Relaxed structures: Fm-3m Pb(100) on Pm-3m MgPd(100)

4 cells of Pb(100) on 5 of MgPd(100), with [01-1] along [012]; the film is strained by +0.1% and +0.1% in the plane and −0.1% along its normal. The learned potential PET-MAD placed the film on the substrate, for up to three pairs of terminations. DFT then relaxed up to 6 Å on each side of the interface, with the rest of the substrate held and the rest of the film rigid, and the same atoms of each slab alone.

The interface (Mg20Pb20Pd20), relaxed in r2SCAN+rVV10:
60
Lattice="3.1422 6.2844 0 -6.2844 3.1422 0 0 0 35.84" pbc="T T F"
Mg -0.002 0.003 6.558
Mg -3.144 3.145 6.558
Mg -0.002 3.145 6.558
Mg -3.144 6.287 6.558
Mg -0.002 6.287 6.558
Pd -1.57 1.573 8.022
Pd -4.712 4.715 8.022
Pd -1.57 4.715 8.022
Pd 1.572 4.715 8.022
Pd -1.57 7.857 8.022
Mg -6.283 3.143 9.634
Mg -3.14 3.143 9.634
Mg 0.002 3.143 9.634
Mg -3.14 6.285 9.634
Mg 0.002 6.285 9.634
Pd -1.57 1.571 11.19
Pd -4.712 4.714 11.19
Pd -1.57 4.714 11.19
Pd 1.572 4.714 11.19
Pd -1.57 7.856 11.19
Mg -0.001 0.007 12.768
Mg -3.134 3.145 12.768
Mg 0.001 3.143 12.783
Mg -3.148 6.282 12.768
Mg 0.004 6.278 12.768
Pd -1.557 1.562 14.339
Pd -4.702 4.726 14.339
Pd -1.58 4.7 14.339
Pd 1.56 4.723 14.339
Pd -1.57 7.856 14.291
Mg -6.219 3.131 15.927
Mg -3.153 3.079 15.927
Mg -3.129 6.349 15.927
Mg -0.062 6.297 15.925
Mg 0.001 3.142 16.023
Pd -1.575 1.458 17.406
Pd -4.597 4.711 17.405
Pd -1.681 4.718 17.405
Pd 1.574 4.827 17.405
Pd -1.569 7.855 17.651
Pb 0.168 0.42 19.37
Pb -2.719 2.979 19.372
Pb -0.165 5.865 19.374
Pb -3.563 6.452 19.373
Pb 0.007 3.147 22.042
Pb -1.564 7.862 22.032
Pb -3.134 4.719 22.133
Pb 1.577 6.29 22.133
Pb -2.349 2.363 24.524
Pb -5.492 3.934 24.524
Pb -0.778 5.505 24.524
Pb -3.92 7.076 24.524
Pb 0.005 3.147 27.073
Pb -3.137 4.718 27.073
Pb 1.576 6.289 27.073
Pb -1.566 7.86 27.073
Pb -2.349 2.36 29.42
Pb -5.491 3.931 29.42
Pb -0.778 5.502 29.42
Pb -3.92 7.073 29.42

The strained slab of Fm-3m Pb(100) alone (Pb20), relaxed in r2SCAN+rVV10:
20
Lattice="3.1422 6.2844 0 -6.2844 3.1422 0 0 0 23.04" pbc="T T F"
Pb -2.373 2.389 6.398
Pb -5.496 3.941 6.397
Pb -0.804 5.521 6.398
Pb -3.925 7.089 6.397
Pb 0.007 3.158 8.908
Pb -3.133 4.727 8.927
Pb 1.58 6.298 8.909
Pb -1.564 7.871 8.923
Pb -2.342 2.37 11.528
Pb -5.484 3.941 11.528
Pb -0.771 5.512 11.528
Pb -3.913 7.083 11.528
Pb 0.013 3.153 14.077
Pb -3.129 4.724 14.077
Pb 1.584 6.295 14.077
Pb -1.558 7.867 14.077
Pb -2.341 2.367 16.424
Pb -5.483 3.938 16.424
Pb -0.77 5.509 16.424
Pb -3.912 7.08 16.424

The interface (Mg20Pb20Pd20), relaxed in r2SCAN+rVV10:
60
Lattice="3.1422 6.2844 0 -6.2844 3.1422 0 0 0 38.4" pbc="T T F"
Pd -1.572 1.571 7.633
Pd -4.715 4.713 7.633
Pd -1.572 4.713 7.633
Pd 1.57 4.713 7.633
Pd -1.573 7.855 7.633
Mg -3.143 3.142 9.027
Mg -0.001 3.142 9.027
Mg -3.143 6.284 9.027
Mg -0.001 6.284 9.027
Mg 3.141 6.284 9.027
Pd -1.57 1.572 10.634
Pd -4.713 4.714 10.634
Pd -1.57 4.714 10.634
Pd 1.572 4.714 10.634
Pd -1.57 7.857 10.634
Mg -0.001 0 12.165
Mg -3.144 3.142 12.165
Mg -0.001 3.142 12.165
Mg -3.144 6.285 12.165
Mg -0.001 6.285 12.165
Pd -1.567 1.578 13.786
Pd -4.71 4.711 13.786
Pd -1.573 4.715 13.795
Pd 1.566 4.722 13.786
Pd -1.578 7.854 13.786
Mg -0.001 0.007 15.393
Mg -3.142 3.129 15.404
Mg 0.018 3.149 15.404
Mg -3.162 6.288 15.404
Mg -0.004 6.308 15.404
Pd -1.536 1.567 17.005
Pd -4.727 4.683 17.006
Pd -1.573 4.719 16.968
Pd 1.584 4.758 17.005
Pd -1.611 7.878 17.006
Mg -3.102 3.111 18.572
Mg 0.04 3.195 18.566
Mg -3.181 6.251 18.566
Mg -0.047 6.333 18.56
Mg -0.003 0.014 18.743
Pb -1.256 2.155 21.024
Pb -4.168 4.43 21.018
Pb 1.023 5.058 21.012
Pb -1.883 7.335 21.011
Pb -1.571 4.781 23.634
Pb -0.018 0.067 23.724
Pb -3.157 1.647 23.735
Pb 1.57 3.202 23.733
Pb -0.792 2.414 26.181
Pb -3.934 3.985 26.181
Pb 0.779 5.556 26.181
Pb -2.363 7.127 26.181
Pb -0.009 0.055 28.73
Pb -3.151 1.627 28.73
Pb 1.563 3.198 28.73
Pb -1.58 4.769 28.73
Pb -0.791 2.411 31.076
Pb -3.934 3.982 31.076
Pb 0.78 5.553 31.076
Pb -2.363 7.124 31.076
